Relaxed structures from a DFT study of one Zr atom on free-standing monolayer h-BN with a four-atom hole (one N and its three neighbours)

They can include metastable forms and reference structures, such as a clean host or a free molecule. Learned potentials proposed many of the starting structures, and made any amorphous part.

A slab (B33N35Zr), relaxed in r2SCAN+rVV10:
69
Lattice="14.9964 0 0 -7.4982 12.9873 0 0 0 14" pbc="T T F"
N 6.232 10.796 6.603
N 1.126 2.24 6.817
N 5.003 8.675 6.837
B 3.761 9.42 6.845
N 3.773 10.857 6.845
B 5.049 11.59 6.813
N 12.652 0.015 6.942
N 3.682 2.177 6.921
B 2.423 2.895 6.861
N 4.976 4.34 6.935
N 2.468 4.358 6.898
B 3.728 5.071 6.908
N 3.739 6.52 6.901
B 4.996 7.231 6.903
B 2.502 7.268 6.927
N 2.504 8.709 6.907
B 6.266 9.397 6.855
B 2.529 11.587 6.933
N 7.498 0.039 7.034
N 10.06 0.038 7.008
Zr -0.055 0.503 7.047
B 3.634 0.731 7.035
B 6.219 0.744 7.035
B 8.781 0.743 7.049
N 6.223 2.184 7.013
B 4.954 2.893 6.954
B 1.246 5.131 6.995
B 6.235 5.056 7
N 6.24 6.5 6.984
N 1.247 6.567 6.998
B 1.251 9.434 6.976
N 1.257 10.874 6.972
B -0.003 11.587 7.033
N 2.358 0.006 7.135
N 4.937 0.036 7.065
B 11.377 0.726 7.062
N 8.764 2.185 7.104
B 7.495 2.896 7.067
B -0.011 3.048 7.122
N 7.492 4.339 7.083
N -0.009 4.463 7.132
B 7.487 7.223 7.085
B -0.008 7.282 7.092
N -0.007 8.72 7.066
N 7.489 8.664 7.077
B -1.264 9.434 7.131
N -1.267 10.874 7.099
B -2.536 11.581 7.129
N 11.302 2.177 7.224
B 10.032 2.891 7.192
N 10.005 4.343 7.24
B -1.265 5.135 7.241
B 8.746 5.057 7.173
N 8.739 6.506 7.189
N -1.264 6.571 7.208
B 9.98 7.244 7.249
B -2.519 7.272 7.244
N -2.52 8.712 7.216
B -3.775 9.425 7.241
B 8.704 9.419 7.216
N -3.782 10.857 7.207
B -5.055 11.58 7.22
B 12.546 2.903 7.337
N -2.49 4.368 7.322
B 11.249 5.079 7.287
N -3.761 6.531 7.279
N 9.966 8.696 7.265
N 8.68 10.871 7.296
N -1.158 2.246 7.397

A slab (B33N35Zr), relaxed in r2SCAN+rVV10:
69
Lattice="14.9964 0 0 -7.4982 12.9873 0 0 0 14" pbc="T T F"
N -5.016 12.88 6.615
N 7.493 0.006 6.731
N 10.002 0.023 6.728
N 12.527 0.049 6.679
B 3.697 0.684 6.671
B 6.229 0.719 6.726
B 2.508 11.558 6.744
N -2.513 12.973 6.697
B 8.738 0.737 6.755
B 11.26 0.754 6.774
N 3.689 2.125 6.765
N 6.214 2.165 6.763
N 8.72 2.18 6.818
B 4.943 2.868 6.799
B 7.462 2.898 6.831
B 3.756 9.407 6.84
N -1.219 10.811 6.815
N 1.263 10.827 6.78
N 3.752 10.848 6.764
N 6.281 10.957 6.835
B -2.462 11.53 6.787
B 0.016 11.546 6.767
B 5.015 11.589 6.751
N 11.214 2.183 6.925
B 2.395 2.786 6.91
B 9.967 2.905 6.923
N 4.965 4.32 6.876
N 7.467 4.344 6.918
B 3.707 5.025 6.921
B 6.215 5.063 6.92
N 3.74 6.489 6.932
B 2.494 7.21 6.938
B 4.99 7.244 6.935
N 0.014 8.647 6.936
N 2.509 8.661 6.874
N 5.018 8.708 6.902
B -1.231 9.367 6.927
B 1.26 9.379 6.859
B 6.271 9.49 6.939
N -3.672 10.778 6.902
B -4.896 11.487 6.896
Zr -7.083 12.795 6.941
N 1.14 2.038 7.025
N 2.457 4.271 6.959
N 9.964 4.346 7.03
B 1.227 5.018 7.04
B 8.716 5.073 7.007
N 1.246 6.475 7.005
N 6.235 6.52 6.967
B 0.002 7.2 7.019
B 7.482 7.265 7.037
N -2.478 8.638 7.029
B -3.721 9.356 7.033
B 12.461 2.874 7.145
N -0.026 4.305 7.136
B 11.219 5.059 7.112
N -1.251 6.478 7.099
N 8.725 6.522 7.071
N 11.231 6.503 7.119
B -2.498 7.2 7.092
B 9.982 7.237 7.108
N -5.002 8.685 7.12
N 7.498 8.724 7.066
B 8.749 9.455 7.141
B -0.029 2.833 7.163
N 12.466 4.329 7.171
B -1.264 5.033 7.153
N -6.168 10.906 7.182
N 13.691 2.2 7.385

A slab (B33N35Zr, net moment 2 μB), relaxed in r2SCAN+rVV10:
69
Lattice="14.9964 0 0 -7.4982 12.9873 0 0 0 14" pbc="T T F"
N 12.45 0.056 6.562
N 7.487 0.006 6.837
N 9.983 0.029 6.777
B 3.696 0.676 6.808
B 6.225 0.721 6.848
B 8.727 0.743 6.841
B 11.232 0.768 6.814
N 3.765 10.867 6.834
B 2.51 11.567 6.807
B 5.04 11.606 6.818
N -5.012 12.861 6.771
N -2.515 12.969 6.84
N 3.688 2.122 6.875
N 6.21 2.168 6.883
N 8.712 2.186 6.93
B 4.942 2.871 6.913
B 3.77 9.418 6.928
N -1.213 10.808 6.946
N 1.268 10.83 6.867
B -2.456 11.526 6.943
B 0.018 11.546 6.873
N 11.206 2.187 7.045
B 2.399 2.791 6.995
B 7.456 2.904 6.955
N 2.458 4.274 7.039
N 4.965 4.324 6.987
B 3.712 5.034 7.017
B 6.215 5.073 7.048
N 3.746 6.499 7.03
B 2.5 7.216 7.028
N 0.021 8.645 7.043
N 2.518 8.669 6.96
N 5.029 8.727 7.019
B 1.267 9.381 6.951
N 6.306 10.991 6.962
N 1.138 2.041 7.1
B 9.955 2.909 7.052
N 7.465 4.349 7.054
B 1.227 5.015 7.119
N 1.25 6.473 7.096
N 6.238 6.529 7.101
B 0.008 7.197 7.122
B 4.998 7.262 7.052
B -1.225 9.364 7.059
B 6.284 9.526 7.081
N -3.66 10.771 7.094
B -4.884 11.477 7.095
Zr -7.077 12.737 7.06
B -0.034 2.821 7.217
N -0.029 4.292 7.204
N 9.963 4.347 7.181
B 8.712 5.079 7.158
N -1.246 6.47 7.216
N 8.726 6.526 7.235
B -2.492 7.194 7.239
B 7.483 7.275 7.193
N -2.468 8.631 7.187
N 7.504 8.736 7.235
B -3.711 9.349 7.218
B 12.457 2.862 7.25
N 12.47 4.314 7.305
B -1.262 5.026 7.259
B 11.222 5.051 7.264
N 11.238 6.495 7.282
B 9.988 7.233 7.282
N -4.99 8.677 7.313
B 8.759 9.447 7.34
N 13.688 2.123 7.438
N -6.149 10.896 7.406
